Ag2HfBr4Cl2 (C2/m)

Ag2HfBr4Cl2 was derived from Ag2HfCl6 (P-31m; itself a constructed crystal) by replacing 66.7% of the Cl by Br in an ordered pattern.

Method
HSE06+D3: hybrid DFT (VASP), gave the structure
r2SCAN+D3(BJ): meta-GGA DFT (our DFT code), relaxed for itself
PET-OMAD-S+D3(BJ): machine-learned potential, relaxed for itself

Computing times, on virtual CPUs of a shared AMD EPYC server
Method | k-points | One run
HSE06+D3 (VASP) | 2×2×2 | not given
r2SCAN+D3(BJ) (our DFT code) | 4×4×4 | 61 s on 1 CPU
r2SCAN+rVV10 (our DFT code) | 4×4×4 | 35 s on 1 CPU
DD-r2SCANH (our DFT code) | 2×2×2 | 62 s on 1 CPU
HSE06+BSE (VASP) | 4×4×4 | not given
PET-OMAD-S+D3(BJ) | n/a | under 1 s on 1 CPU
One run is the wall time to compute the 9-atom cell from scratch, at fixed geometry with those k-points, plus any analysis of its bands, orbitals and charges, which differs between methods. One run of DD-r2SCANH (our DFT code) leaves out the run for its permittivity. Semilocal runs correct the energies, forces and stresses of HSE06+D3 (VASP) for a coarse k-mesh, and a single run's time leaves them out. The time of a method with +BSE in its name includes its semilocal bands and screening, but not the run whose gap it borrows.

The formation energy's elemental references include the Br2 molecule. HSE06+D3 (VASP): In tests on layered crystals, this functional mostly had a layer's own lattice within 1%, but put the layers 2 to 3% too far apart. The HSE06+D3 k-mesh is coarse, which can put its gap about 0.1 eV off.

Structure
The crystal is monoclinic (C2/m). Its primitive cell in POSCAR format:
Ag2HfBr4Cl2
1.0
7.0235 -0.1831 -0.2039
-3.6704 5.991 -0.2039
-0.1768 -0.3062 6.3031
Br Cl Ag Hf
4 2 2 1
Direct
0.3322 0.0347 0.2496
0.6678 0.9653 0.7504
0.0347 0.3322 0.2496
0.9653 0.6678 0.7504
0.7288 0.7288 0.2217
0.2712 0.2712 0.7783
0.3267 0.6733 0
0.6733 0.3267 0
0 0 0

Properties
Band gap (eV): HSE06+D3 gives 3.47, r2SCAN+D3(BJ) gives 2.50
Formation energy (eV/atom): r2SCAN+D3(BJ) gives −1.331, PET-OMAD-S+D3(BJ) gives −1.155
Volume per atom (Å³): HSE06+D3 gives 28.90, r2SCAN+D3(BJ) gives 27.68, PET-OMAD-S+D3(BJ) gives 25.07
Bulk modulus (GPa): PET-OMAD-S+D3(BJ) gives 24

In HSE06+D3 the gap is indirect; the conduction edge is mainly Hf d. The hybrid DD-r2SCANH in our DFT code disagrees on the band gap, giving 4.69 eV. VdW-DF2 in the program VASP has no result, as it relaxes the crystal to another structure. Excitons were added by the Bethe-Salpeter equation (HSE06+BSE, in VASP), on r2SCAN bands moved rigidly to the gap of HSE06+D3. In tests, such excitons' binding energies lay 10 to 90% above those of published calculations. The ions are held still. In a polar crystal their screening weakens the real binding, at times severalfold if it is well under 1 eV. HSE06's gap is often 1 to 3 eV too narrow in a wide-gap crystal, and about 1 eV in a thin film, which puts the excitons too low by as much, and an index up to 15% too high. In HSE06+BSE, the lowest direct exciton's binding energy is 0.98 eV and the lowest bright exciton's energy is 2.64 eV. The binding energy counts from the smallest direct gap, and that exciton is dark or weak.

Stability
At 0 K, HSE06+D3 finds a vibration that is very soft or unstable. Its HSE06+D3 energy of mixing from Ag2HfCl6 and Ag2HfBr6 in the P-31m structure is −3 meV/atom.